Relaxed surfaces of La3Ir3O11 (Pn-3)

Miller indices refer to the conventional cell with roughly a = 9.5 Å. A slab's termination, or an adsorbate's site, needn't be the most stable one. Unless it was free, the lattice is the bulk crystal's, which may come from another functional.

A (110) slab with H added as an adsorbate (HIr24La24O88, net moment 0.2 μB), relaxed in r2SCAN with the first 70 atoms held:
137
Lattice="9.5012 0 0 0 13.4367 0 0 0 29.1252" pbc="T T F"
O 0.684 2.025 6.743
O 8.817 8.744 6.743
O 5.205 4.258 6.962
O 9.01 4.507 7.043
O 4.296 10.979 6.965
O 0.492 11.226 7.044
Ir 7.059 4.443 7.087
Ir 2.442 11.162 7.09
O 7.268 2.456 7.159
O 2.304 4.312 7.174
O 2.236 9.174 7.16
O 7.199 11.032 7.174
O 7.116 6.342 7.265
O 2.385 13.062 7.268
La 0.055 0.035 7.955
Ir 0.835 3.347 7.961
Ir 3.845 3.462 8.002
La 9.444 6.753 7.955
Ir 8.666 10.066 7.962
Ir 5.657 10.181 8.002
O 7.178 0.283 8.889
O 2.375 2.493 8.906
O 2.322 7.001 8.889
O 7.125 9.211 8.905
O 5.097 2.222 9.041
O 6.986 4.203 8.987
O 4.405 8.939 9.041
O 2.514 10.921 8.991
Ir 7.09 2.243 9.061
Ir 2.411 8.96 9.061
O 9.083 2.323 9.2
O 0.419 9.04 9.2
La 3.68 0.026 9.435
O 0.816 4.745 9.429
O 3.937 4.799 9.423
La 5.822 6.745 9.433
O 5.565 11.516 9.425
O 8.685 11.464 9.431
O 1.334 0.003 9.89
O 8.165 6.721 9.887
Ir 2.375 5.661 10.294
Ir 7.126 12.38 10.294
O 7.155 2.512 11.06
O 2.348 9.216 11.062
O 5.836 0 11.351
O 8.416 0 11.351
O 3.379 1.419 11.351
La 1.08 1.831 11.351
La 4.754 3.365 11.351
La 8.421 4.887 11.351
O 6.123 5.3 11.351
O 1.081 6.718 11.351
O 3.67 6.718 11.351
O 6.123 8.136 11.351
La 8.421 8.55 11.351
La 4.754 10.072 11.351
La 1.08 11.605 11.351
O 3.379 12.018 11.351
O 2.348 4.221 11.641
O 7.155 10.925 11.643
Ir 7.126 1.057 12.408
Ir 2.375 7.776 12.409
O 1.372 0 12.77
O 8.129 6.718 12.77
La 3.67 0 13.183
La 5.831 6.718 13.183
O 5.565 1.946 13.337
O 8.687 1.985 13.298
O 0.805 8.697 13.288
O 3.945 8.655 13.33
O 0.432 4.45 13.598
O 4.371 4.502 13.601
O 5.131 11.211 13.608
O 9.07 11.162 13.59
Ir 2.405 4.422 13.697
Ir 7.1 11.14 13.697
O 7.169 4.3 13.767
O 2.325 10.995 13.755
O 2.438 2.484 13.867
O 2.418 6.427 13.866
O 7.077 9.208 13.876
O 7.073 13.145 13.864
La 0.004 0.028 14.657
Ir 5.654 3.391 14.672
Ir 8.646 3.378 14.695
La 9.484 6.731 14.701
Ir 0.849 10.08 14.694
Ir 3.842 10.098 14.67
O 2.401 0.32 15.538
O 7.096 7.045 15.53
O 7.13 2.462 15.633
O 2.355 9.178 15.624
O 2.497 4.265 15.71
O 7.054 11.006 15.739
O 4.416 2.232 15.832
O 0.424 2.266 15.819
O 5.094 8.976 15.829
Ir 2.414 2.274 15.852
Ir 7.087 8.998 15.863
O 9.082 8.997 15.858
O 5.604 4.89 15.999
O 3.887 11.609 15.979
La 5.834 0.064 16.141
O 8.738 4.75 16.125
O 0.753 11.506 16.08
La 3.65 6.761 16.154
O 8.049 0.074 16.616
O 1.439 6.749 16.634
Ir 7.176 5.681 16.994
Ir 2.307 12.39 16.977
La 8.434 2.107 17.83
La 4.926 3.546 17.862
O 8.445 6.929 17.949
La 4.536 10.271 17.866
O 0.978 0.152 18.005
O 3.428 8.233 18.02
La 1.082 8.715 17.96
La 8.489 11.801 18.018
O 6.106 1.498 18.102
O 5.9 6.766 18.058
O 3.63 13.396 18.066
O 7.225 4.185 18.327
La 1.006 5.195 18.251
O 3.418 5.32 18.288
O 2.21 10.897 18.317
O 6.11 12.079 18.292
Ir 2.32 1.484 18.508
Ir 7.118 8.265 18.545
O 0.981 2.842 18.894
O 8.46 9.581 18.923
O 3.731 2.197 19.536
O 1.628 6.987 19.639
O 5.69 8.969 19.568
La 5.426 0.254 19.674
La 3.877 6.994 19.728
O 7.964 0.26 19.767
H 8.673 0.367 20.409

A (110) slab with H added as an adsorbate (HIr24La24O88, net moment 0.1 μB), relaxed in r2SCAN with the first 70 atoms held:
137
Lattice="9.5012 0 0 0 13.4367 0 0 0 29.1252" pbc="T T F"
La 5.676 0.212 6.849
La 3.825 6.929 6.855
O 7.899 0.248 6.965
O 3.762 2.194 7.004
O 1.601 6.966 6.972
O 5.742 8.904 7.008
O 1.044 2.852 7.731
O 8.46 9.566 7.734
Ir 2.381 1.499 8.062
Ir 7.122 8.214 8.07
O 7.257 4.157 8.255
O 3.38 5.29 8.338
O 2.248 10.873 8.255
O 6.121 12.007 8.33
La 0.942 5.188 8.367
La 8.557 11.905 8.361
O 5.871 6.702 8.534
O 3.628 13.422 8.523
O 6.068 1.479 8.563
O 3.433 8.197 8.569
O 1.056 0.182 8.651
La 8.431 2.005 8.659
La 4.942 3.504 8.669
O 8.449 6.901 8.659
La 1.067 8.723 8.666
La 4.565 10.222 8.67
Ir 7.151 5.644 9.607
Ir 2.35 12.363 9.598
O 8.066 0.027 9.967
O 1.435 6.745 9.975
La 5.831 0 10.387
La 3.67 6.718 10.387
O 8.687 4.733 10.501
O 5.565 4.772 10.541
O 0.805 11.458 10.492
O 3.945 11.5 10.534
O 4.357 2.228 10.825
O 0.393 2.27 10.784
O 5.155 8.954 10.83
O 9.097 8.993 10.791
Ir 2.375 2.302 10.858
Ir 7.126 9.02 10.857
O 7.126 2.444 10.999
O 2.375 4.271 11.003
O 2.375 9.166 11.003
O 7.126 10.993 10.999
O 2.403 0.29 11.053
O 7.097 7.01 11.067
La 9.497 0 11.909
Ir 5.63 3.359 11.915
Ir 8.622 3.359 11.915
La 9.497 6.718 11.92
Ir 0.881 10.078 11.915
Ir 3.87 10.078 11.915
O 2.375 2.447 12.827
O 7.126 4.275 12.83
O 2.403 6.429 12.776
O 7.126 9.162 12.83
O 2.375 10.99 12.827
O 7.097 13.145 12.762
O 0.393 4.449 13.046
Ir 2.375 4.416 12.972
O 4.357 4.49 13.004
Ir 7.126 11.135 12.972
O 5.155 11.201 12.999
O 9.097 11.162 13.038
O 5.565 1.946 13.288
O 8.687 1.985 13.328
O 0.805 8.697 13.337
O 3.945 8.655 13.295
La 5.838 6.711 13.477
La 3.667 13.433 13.492
O 1.365 0.01 13.869
O 8.135 6.721 13.892
Ir 7.128 1.063 14.194
Ir 2.373 7.78 14.202
O 2.341 4.217 14.992
O 7.164 10.941 14.996
O 1.071 6.717 15.247
O 8.429 13.422 15.226
O 5.845 0.021 15.268
O 3.363 1.432 15.315
La 1.075 1.851 15.306
La 4.755 3.344 15.258
La 8.426 4.906 15.318
O 6.128 5.307 15.331
O 3.665 6.733 15.272
O 6.126 8.141 15.303
La 8.41 8.568 15.324
La 4.754 10.09 15.252
La 1.065 11.631 15.294
O 3.369 12.035 15.319
O 7.121 2.49 15.54
O 2.393 9.201 15.537
Ir 2.346 5.676 16.325
Ir 7.16 12.408 16.333
O 1.323 0.026 16.76
O 8.147 6.733 16.818
La 3.676 0.038 17.229
O 0.796 4.772 17.206
O 3.91 4.805 17.195
La 5.762 6.749 17.168
O 8.709 11.489 17.21
O 5.59 11.551 17.197
O 9.073 2.363 17.426
O 0.43 9.047 17.417
Ir 2.428 8.981 17.548
O 5.09 2.261 17.618
Ir 7.089 2.265 17.557
O 4.412 8.97 17.578
O 2.511 10.942 17.637
O 7.214 0.318 17.715
O 6.956 4.247 17.71
O 2.339 7.02 17.728
O 7.128 9.253 17.694
O 2.361 2.512 17.75
Ir 3.829 3.497 18.628
Ir 5.663 10.21 18.614
La 0.068 0.044 18.703
Ir 0.817 3.376 18.683
La 0.04 6.776 18.658
Ir 8.667 10.073 18.661
O 2.379 13.066 19.377
O 7.214 2.405 19.508
O 2.292 4.352 19.468
O 7.014 6.38 19.473
O 2.246 9.171 19.456
O 7.204 11.033 19.472
Ir 2.443 11.157 19.542
Ir 7.067 4.305 19.634
O 8.998 4.547 19.614
O 0.492 11.211 19.597
O 5.173 4.249 19.722
O 4.301 10.991 19.667
O 0.647 2.054 19.906
O 8.757 8.698 19.854
H 6.882 6.858 20.298

A (110) slab with H added as an adsorbate (HIr24La24O88, net moment 1.1 μB), relaxed in r2SCAN with the first 70 atoms held:
137
Lattice="9.5012 0 0 0 13.4367 0 0 0 29.1252" pbc="T T F"
La 5.676 0.212 6.849
La 3.825 6.929 6.855
O 7.899 0.248 6.965
O 3.762 2.194 7.004
O 1.601 6.966 6.972
O 5.742 8.904 7.008
O 1.044 2.852 7.731
O 8.46 9.566 7.734
Ir 2.381 1.499 8.062
Ir 7.122 8.214 8.07
O 7.257 4.157 8.255
O 3.38 5.29 8.338
O 2.248 10.873 8.255
O 6.121 12.007 8.33
La 0.942 5.188 8.367
La 8.557 11.905 8.361
O 5.871 6.702 8.534
O 3.628 13.422 8.523
O 6.068 1.479 8.563
O 3.433 8.197 8.569
O 1.056 0.182 8.651
La 8.431 2.005 8.659
La 4.942 3.504 8.669
O 8.449 6.901 8.659
La 1.067 8.723 8.666
La 4.565 10.222 8.67
Ir 7.151 5.644 9.607
Ir 2.35 12.363 9.598
O 8.066 0.027 9.967
O 1.435 6.745 9.975
La 5.831 0 10.387
La 3.67 6.718 10.387
O 8.687 4.733 10.501
O 5.565 4.772 10.541
O 0.805 11.458 10.492
O 3.945 11.5 10.534
O 4.357 2.228 10.825
O 0.393 2.27 10.784
O 5.155 8.954 10.83
O 9.097 8.993 10.791
Ir 2.375 2.302 10.858
Ir 7.126 9.02 10.857
O 7.126 2.444 10.999
O 2.375 4.271 11.003
O 2.375 9.166 11.003
O 7.126 10.993 10.999
O 2.403 0.29 11.053
O 7.097 7.01 11.067
La 9.497 0 11.909
Ir 5.63 3.359 11.915
Ir 8.622 3.359 11.915
La 9.497 6.718 11.92
Ir 0.881 10.078 11.915
Ir 3.87 10.078 11.915
O 2.375 2.447 12.827
O 7.126 4.275 12.83
O 2.403 6.429 12.776
O 7.126 9.162 12.83
O 2.375 10.99 12.827
O 7.097 13.145 12.762
O 0.393 4.449 13.046
Ir 2.375 4.416 12.972
O 4.357 4.49 13.004
Ir 7.126 11.135 12.972
O 5.155 11.201 12.999
O 9.097 11.162 13.038
O 5.565 1.946 13.288
O 8.687 1.985 13.328
O 0.805 8.697 13.337
O 3.945 8.655 13.295
La 3.675 0 13.484
La 5.828 6.721 13.498
O 1.369 0.012 13.864
O 8.133 6.729 13.873
Ir 7.13 1.058 14.198
Ir 2.373 7.777 14.207
O 2.342 4.227 14.998
O 7.157 10.937 14.997
O 1.07 6.707 15.238
O 8.421 13.412 15.229
O 5.843 0.011 15.264
O 3.373 1.434 15.302
La 1.091 1.857 15.304
La 4.751 3.364 15.259
La 8.425 4.9 15.288
O 6.127 5.314 15.32
O 3.656 6.735 15.284
O 6.144 8.159 15.329
La 8.429 8.562 15.302
La 4.747 10.076 15.262
La 1.082 11.628 15.279
O 3.38 12.031 15.311
O 7.112 2.468 15.547
O 2.384 9.186 15.559
Ir 2.336 5.684 16.343
Ir 7.154 12.398 16.336
O 1.34 0.021 16.746
O 8.168 6.732 16.748
La 3.7 0.036 17.211
O 0.783 4.763 17.202
O 3.905 4.814 17.205
La 5.811 6.746 17.228
O 5.602 11.508 17.21
O 8.722 11.5 17.18
O 9.074 2.329 17.427
O 0.433 9.071 17.45
O 5.087 2.238 17.59
Ir 7.079 2.245 17.562
O 6.981 4.206 17.64
Ir 2.417 8.969 17.582
O 4.407 8.959 17.605
O 2.512 10.923 17.643
O 7.197 0.289 17.734
O 2.35 2.512 17.718
O 2.291 7.021 17.743
O 7.166 9.161 17.841
Ir 3.827 3.476 18.62
Ir 8.702 10.147 18.629
Ir 5.677 10.173 18.64
La 0.099 0.07 18.685
Ir 0.82 3.366 18.673
La 9.394 6.751 18.685
O 7.096 6.343 19.365
O 2.428 13.114 19.35
O 7.25 2.454 19.467
O 2.289 4.337 19.45
Ir 7.039 4.432 19.542
O 2.27 9.189 19.497
O 7.206 10.961 19.527
Ir 2.486 11.211 19.542
O 8.992 4.515 19.599
O 0.535 11.233 19.582
O 5.183 4.266 19.675
O 4.332 11.009 19.675
O 0.679 2.047 19.9
O 8.93 8.743 20.057
H 0.211 9.042 20.541

A (110) slab with OH added as an adsorbate (HIr24La24O89, net moment 5.4 μB), relaxed in r2SCAN with the first 70 atoms held:
138
Lattice="9.5012 0 0 0 13.4367 0 0 0 29.1252" pbc="T T F"
O 0.684 2.025 6.743
O 8.817 8.744 6.743
O 5.205 4.258 6.962
O 9.01 4.507 7.043
O 4.296 10.979 6.965
O 0.492 11.226 7.044
Ir 7.059 4.443 7.087
Ir 2.442 11.162 7.09
O 7.268 2.456 7.159
O 2.304 4.312 7.174
O 2.236 9.174 7.16
O 7.199 11.032 7.174
O 7.116 6.342 7.265
O 2.385 13.062 7.268
La 0.055 0.035 7.955
Ir 0.835 3.347 7.961
Ir 3.845 3.462 8.002
La 9.444 6.753 7.955
Ir 8.666 10.066 7.962
Ir 5.657 10.181 8.002
O 7.178 0.283 8.889
O 2.375 2.493 8.906
O 2.322 7.001 8.889
O 7.125 9.211 8.905
O 5.097 2.222 9.041
O 6.986 4.203 8.987
O 4.405 8.939 9.041
O 2.514 10.921 8.991
Ir 7.09 2.243 9.061
Ir 2.411 8.96 9.061
O 9.083 2.323 9.2
O 0.419 9.04 9.2
La 3.68 0.026 9.435
O 0.816 4.745 9.429
O 3.937 4.799 9.423
La 5.822 6.745 9.433
O 5.565 11.516 9.425
O 8.685 11.464 9.431
O 1.334 0.003 9.89
O 8.165 6.721 9.887
Ir 2.375 5.661 10.294
Ir 7.126 12.38 10.294
O 7.155 2.512 11.06
O 2.348 9.216 11.062
O 5.836 0 11.351
O 8.416 0 11.351
O 3.379 1.419 11.351
La 1.08 1.831 11.351
La 4.754 3.365 11.351
La 8.421 4.887 11.351
O 6.123 5.3 11.351
O 1.081 6.718 11.351
O 3.67 6.718 11.351
O 6.123 8.136 11.351
La 8.421 8.55 11.351
La 4.754 10.072 11.351
La 1.08 11.605 11.351
O 3.379 12.018 11.351
O 2.348 4.221 11.641
O 7.155 10.925 11.643
Ir 7.126 1.057 12.408
Ir 2.375 7.776 12.409
O 1.372 0 12.77
O 8.129 6.718 12.77
La 3.67 0 13.183
La 5.831 6.718 13.183
O 5.565 1.946 13.337
O 8.687 1.985 13.298
O 0.805 8.697 13.288
O 3.945 8.655 13.33
O 0.438 4.447 13.597
O 4.374 4.48 13.61
O 9.063 11.142 13.579
Ir 2.401 4.423 13.696
Ir 7.094 11.126 13.69
O 5.122 11.206 13.652
O 7.179 4.292 13.78
O 2.343 10.973 13.782
O 7.08 13.135 13.849
O 2.418 2.484 13.857
O 2.43 6.429 13.867
O 7.063 9.183 13.875
La 9.489 0.024 14.671
Ir 5.657 3.37 14.676
Ir 8.653 3.368 14.709
La 9.474 6.746 14.692
Ir 0.829 10.075 14.699
Ir 3.827 10.078 14.72
O 2.418 0.292 15.51
O 7.05 7.036 15.523
O 7.129 2.491 15.635
O 2.313 9.162 15.626
O 2.467 4.252 15.706
O 7.059 10.992 15.694
O 4.393 2.215 15.808
O 0.42 2.271 15.843
Ir 2.4 2.263 15.84
O 9.038 8.982 15.846
O 5.065 8.995 15.869
Ir 7.032 9.006 15.863
O 5.584 4.861 16.006
O 8.743 4.783 16.095
O 0.716 11.517 16.055
O 3.842 11.524 16.086
La 3.671 6.798 16.205
La 5.819 13.416 16.183
O 8.086 0.056 16.596
O 1.443 6.753 16.611
Ir 7.151 5.651 16.973
Ir 2.267 12.388 16.981
O 1.112 0.242 17.899
La 4.904 3.455 17.865
O 8.43 6.885 17.904
La 1.017 8.673 17.949
O 3.533 0.001 18.026
O 6.05 1.464 18.024
La 8.365 1.941 17.961
O 5.838 6.725 18.037
O 3.376 8.275 18.088
La 8.492 11.846 18.145
O 6.123 12.042 18.095
La 0.971 5.155 18.156
La 4.422 10.414 18.24
O 7.214 4.171 18.275
O 3.386 5.286 18.279
O 2.011 10.939 18.273
Ir 7.066 8.218 18.489
Ir 2.343 1.584 18.596
O 0.983 2.823 18.911
O 8.383 9.502 18.922
O 7.927 0.15 19.561
O 3.784 2.087 19.622
O 1.543 6.919 19.59
O 5.695 8.848 19.591
La 3.78 6.935 19.747
La 5.638 0.106 19.797
O 4.607 11.475 20.483
H 5.109 10.803 20.956

A (110) slab with Cl added as an adsorbate (ClIr24La24O88, net moment 1.6 μB), relaxed in RPBE with the first 108 atoms held:
137
Lattice="9.6548 0 0 0 13.654 0 0 0 29.3154" pbc="T T F"
O 0.646 2.024 6.761
O 9.009 8.851 6.761
O 5.274 4.326 6.894
O 4.381 11.154 6.894
O 9.164 4.577 7.036
O 0.491 11.404 7.036
O 2.367 4.292 7.131
Ir 7.147 4.482 7.096
O 7.288 11.119 7.131
Ir 2.508 11.309 7.096
O 7.354 2.511 7.151
O 2.301 9.338 7.151
O 7.217 6.402 7.327
O 2.438 13.229 7.327
La 0.124 0.015 7.963
Ir 0.853 3.401 7.958
Ir 3.925 3.515 8.03
La 9.531 6.842 7.963
Ir 8.802 10.228 7.957
Ir 5.73 10.342 8.03
O 7.338 0.286 8.914
O 2.389 2.561 8.918
O 2.317 7.113 8.914
O 7.266 9.388 8.918
O 7.112 4.236 9.017
O 2.543 11.063 9.017
O 5.195 2.281 9.07
Ir 7.226 2.257 9.089
Ir 2.429 9.084 9.089
O 4.46 9.108 9.07
O 9.243 2.378 9.242
O 0.412 9.205 9.242
O 0.84 4.842 9.438
O 8.815 11.669 9.438
O 3.983 4.871 9.47
O 5.672 11.698 9.47
La 3.713 0 9.576
La 5.942 6.827 9.576
O 1.398 0 9.977
O 8.257 6.827 9.977
Ir 2.414 5.754 10.341
Ir 7.241 12.581 10.341
O 7.256 2.54 11.115
O 2.399 9.367 11.115
O 5.94 0 11.414
O 8.542 0 11.414
O 3.429 1.436 11.414
La 1.114 1.838 11.414
La 4.827 3.414 11.414
La 8.541 4.989 11.414
O 6.225 5.391 11.414
O 1.113 6.827 11.414
O 3.714 6.827 11.414
O 6.225 8.263 11.414
La 8.541 8.665 11.414
La 4.827 10.241 11.414
La 1.114 11.816 11.414
O 3.429 12.218 11.414
O 2.399 4.287 11.713
O 7.256 11.114 11.713
Ir 7.241 1.073 12.487
Ir 2.414 7.9 12.487
O 1.398 0 12.85
O 8.257 6.827 12.85
La 3.713 0 13.252
La 5.942 6.827 13.252
O 5.657 1.983 13.418
O 8.826 2.005 13.397
O 0.829 8.832 13.397
O 3.998 8.81 13.418
O 0.406 4.523 13.696
O 4.421 4.545 13.718
O 5.233 11.372 13.718
O 9.249 11.35 13.696
Ir 2.414 4.486 13.755
Ir 7.241 11.313 13.755
O 2.414 2.494 13.908
O 7.241 4.333 13.908
O 7.241 9.321 13.908
O 2.414 11.16 13.908
O 2.429 6.528 13.954
O 7.226 13.355 13.954
La 0 0 14.827
Ir 5.724 3.414 14.827
Ir 8.758 3.414 14.827
La 0 6.827 14.827
Ir 0.897 10.241 14.827
Ir 3.931 10.241 14.827
O 2.429 0.299 15.701
O 7.241 2.494 15.747
O 2.414 4.333 15.747
O 7.226 7.126 15.701
O 2.414 9.321 15.747
O 7.241 11.16 15.747
Ir 2.414 2.341 15.9
O 4.421 2.282 15.937
O 5.233 9.109 15.937
Ir 7.241 9.168 15.9
O 0.406 2.304 15.958
O 9.249 9.131 15.958
O 5.657 4.844 16.236
O 3.998 11.671 16.236
O 8.826 4.822 16.258
O 0.829 11.649 16.258
La 5.942 0 16.403
La 3.713 6.827 16.403
O 8.257 0 16.804
O 1.398 6.827 16.804
Ir 7.283 5.743 17.16
Ir 2.394 12.564 17.172
La 8.526 2.062 18.084
O 8.556 7.015 18.116
La 1.13 8.859 18.117
La 4.65 10.345 18.111
O 3.649 0.028 18.205
O 1.197 0.167 18.151
O 6.172 1.54 18.225
O 6.04 6.873 18.246
O 3.49 8.324 18.203
La 5.084 3.682 18.344
O 3.426 5.425 18.38
O 6.201 12.244 18.443
O 7.421 4.213 18.486
La 0.968 5.328 18.47
O 2.338 11.045 18.509
La 8.642 12.115 18.465
Ir 2.385 1.599 18.742
Ir 7.271 8.391 18.733
O 1.012 2.882 19.021
O 8.635 9.729 19.069
O 8.026 0.238 19.828
O 3.811 2.081 19.808
O 1.608 7.078 19.824
O 5.862 9.108 19.783
La 5.786 0.249 19.955
La 3.882 7.004 20.018
Cl 5.162 4.729 21.238
